Relaxed surfaces of KGeAl2As (P-3m1)

Miller indices refer to the conventional cell with roughly a = 4.1 Å, c = 16.3 Å. A slab's termination, or an adsorbate's site, needn't be the most stable one. Unless it was free, the lattice is the bulk crystal's, which may come from another functional.

A (0001) slab (8 Al, 4 As, 4 Ge and 4 K atoms), relaxed in r2SCAN+rVV10:
20
Lattice="4.1296 0 0 0 7.1526 0 0 0 31.8459" pbc="T T F"
K 0 7.142 8.051
As 0 2.39 10.104
As 2.065 5.946 10.117
Al 2.065 1.212 11.029
Al 0 4.742 10.997
Al 0 2.373 12.865
Al 2.065 5.971 12.883
Ge 0 4.766 13.521
Ge 2.065 1.195 13.563
K 2.065 3.585 15.917
K 0 7.144 15.929
Ge 0 2.382 18.283
Ge 2.065 5.963 18.325
Al 2.065 1.203 18.981
Al 0 4.758 18.963
Al 0 2.365 20.817
Al 2.065 5.987 20.849
As 2.065 1.187 21.742
As 0 4.783 21.729
K 2.065 3.586 23.795

A (0001) slab (4 Al, 2 As, 2 Ge and 2 K atoms), relaxed in r2SCAN+rVV10 with the first 3 atoms held:
10
Lattice="4.1296 0 0 -2.0648 3.5763 0 0 0 29.5126" pbc="T T F"
Al 0 2.384 12.889
Ge 2.065 1.192 13.543
K 0 0 15.923
K 0 0 7.807
As 0 2.384 10.087
Al 2.065 1.192 11.028
Ge 0 2.384 18.225
Al 2.065 1.192 19.097
Al 0 2.384 20.864
As 2.065 1.192 21.698

A (01-12) slab (16 Al, 8 As, 8 Ge and 8 K atoms), relaxed in r2SCAN+rVV10:
40
Lattice="4.1296 0 0 0 17.7874 0 0 0 27.3088" pbc="T T F"
Al 2.065 12.322 8.145
Al 0 3.514 8.317
Ge 0 13.561 8.42
K 2.065 16.3 8.366
K 0 7.423 8.569
Ge 0 1.181 8.714
As 2.065 4.868 8.692
As 2.065 10.032 8.945
Al 2.065 2.171 9.802
Al 0 11.242 9.767
Al 0 13.989 10.941
Al 2.065 4.913 11.231
Ge 2.065 15.105 11.713
As 0 6.225 11.909
K 0 17.773 11.924
K 2.065 8.853 12.019
As 0 11.536 12.236
Ge 2.065 2.626 12.273
Al 2.065 12.857 12.88
Al 0 3.701 13.11
Al 2.065 15.524 14.199
Al 0 6.369 14.428
Ge 0 16.6 15.035
As 2.065 7.689 15.073
K 0 10.372 15.29
K 2.065 1.453 15.385
As 2.065 13 15.4
Ge 0 4.121 15.596
Al 0 14.312 16.078
Al 2.065 5.237 16.368
Al 2.065 7.984 17.542
Al 0 17.054 17.507
As 0 9.193 18.364
Ge 2.065 0.257 18.595
As 0 14.357 18.617
K 2.065 11.803 18.74
K 0 2.926 18.943
Ge 2.065 5.664 18.889
Al 2.065 15.712 18.992
Al 0 6.903 19.163

A (01-11) slab (24 Al, 12 As, 12 Ge and 12 K atoms), relaxed in r2SCAN+rVV10:
60
Lattice="8.2591 0 0 -2.0648 16.674 0 0 0 26.0392" pbc="T T F"
K 0.002 8.014 7.694
Al 2.054 12.856 8.16
Al 6.205 12.853 8.153
As 2.06 10.458 8.47
As 6.199 10.455 8.466
Ge -0.002 14.048 8.639
Ge 4.131 14.012 8.641
K 2.07 16.671 9.177
K 6.189 16.665 9.189
Al -0.003 11.489 9.511
Al 4.132 11.463 9.49
Ge 2.068 2.533 10.077
Ge 6.191 2.536 10.079
Al 2.064 4.9 10.093
Al 6.195 4.902 10.097
As 0.001 6.212 10.641
As 4.128 6.157 10.683
Al 0.002 13.969 11.189
Al 4.127 13.959 11.187
Al 0.001 3.287 11.32
Al 4.129 3.328 11.332
K 2.107 8.728 11.255
K 6.152 8.732 11.261
As 0.001 11.306 11.996
As 4.128 11.31 11.987
Ge 2.067 14.913 12.178
Ge 6.192 14.886 12.201
Al 2.063 12.483 12.857
Al 6.196 12.458 12.876
K 2.071 0.766 13.018
K 6.188 0.768 13.021
Al 4.131 5.725 13.183
Al -0.001 5.75 13.164
Ge 0.003 3.323 13.838
Ge 4.127 3.295 13.861
As 6.193 6.902 14.043
As 2.066 6.898 14.052
Al 2.066 14.88 14.707
Al 6.193 14.921 14.719
Al 6.192 4.239 14.85
K 0.042 9.476 14.778
K 4.087 9.48 14.784
Al 2.067 4.249 14.853
As 6.193 11.996 15.398
As 2.066 12.051 15.356
Al -0.001 13.306 15.943
Al 4.13 13.308 15.946
Ge 0.004 15.672 15.96
Ge 4.126 15.675 15.962
Al 2.062 6.745 16.549
Al 6.197 6.719 16.529
K 0.006 1.543 16.85
K 4.124 1.537 16.862
Ge 2.063 4.196 17.398
Ge 6.196 4.16 17.4
As 4.135 7.75 17.569
As -0.004 7.753 17.574
Al -0.01 5.355 17.886
Al 4.14 5.352 17.879
K 6.193 10.194 18.346

A (01-14) slab (32 Al, 16 As, 16 Ge and 16 K atoms), relaxed in r2SCAN+rVV10 with the first 20 atoms held:
80
Lattice="8.2591 0 0 0 21.6765 0 0 0 26.3078" pbc="T T F"
Ge 2.065 7.295 12.479
Ge 6.194 7.295 12.479
As 2.065 18.098 12.51
As 6.194 18.098 12.51
Al 0 19.571 12.803
Al 4.13 19.571 12.803
Al 0 8.574 12.943
Al 4.13 8.574 12.943
K 0 4.72 13.154
K 4.13 4.72 13.154
K 0 15.559 13.154
K 4.13 15.559 13.154
Al 0 0.867 13.365
Al 4.13 0.867 13.365
Al 0 11.546 13.505
Al 4.13 11.546 13.505
Ge 2.065 2.145 13.829
Ge 6.194 2.145 13.829
As 2.065 13.019 13.798
As 6.194 13.019 13.798
K 0 10.62 7.689
K 0 21.35 7.677
Ge 2.068 18.953 8.346
Ge 6.191 18.953 8.346
As 2.075 8.376 8.446
As 6.185 8.376 8.446
Al 0 17.673 8.442
Al 4.13 17.709 8.418
Al 0 6.963 8.527
Al 4.13 6.989 8.5
Ge 4.13 4.853 9.54
Ge 0 4.82 9.564
As 0 15.662 9.826
As 4.13 15.709 9.809
Al 2.058 17.09 10.246
Al 6.201 17.09 10.246
Al 2.064 6.108 10.279
Al 6.195 6.108 10.279
K 2.106 2.311 10.405
K 6.153 2.311 10.405
K 2.114 13.146 10.464
K 6.145 13.146 10.464
Al 2.072 20.114 10.627
Al 6.187 20.114 10.627
Al 2.065 9.192 10.828
Al 6.195 9.192 10.828
As 0 10.682 11.099
Ge 0 21.424 11.066
Ge 4.13 21.408 11.09
As 4.13 10.639 11.151
Ge 0 9.709 15.218
Ge 4.13 9.693 15.241
As 4.13 20.435 15.209
As 0 20.478 15.157
Al 2.065 0.249 15.48
Al 6.194 0.249 15.48
Al 2.057 11.003 15.681
Al 6.202 11.003 15.681
K 2.016 17.971 15.843
K 6.243 17.971 15.843
K 2.023 7.13 15.903
K 6.236 7.13 15.903
Al 2.065 3.333 16.029
Al 6.194 3.333 16.029
Al 2.071 14.027 16.061
Al 6.188 14.027 16.061
As 0 15.408 16.499
As 4.13 15.455 16.481
Ge 4.13 4.62 16.744
Ge 0 4.587 16.768
Al 0 2.452 17.808
Al 4.13 2.478 17.781
As 2.055 1.064 17.862
As 6.204 1.064 17.862
Al 0 13.409 17.89
Al 4.13 13.444 17.865
Ge 2.062 12.164 17.961
Ge 6.198 12.164 17.961
K 4.13 9.767 18.63
K 4.13 20.497 18.619
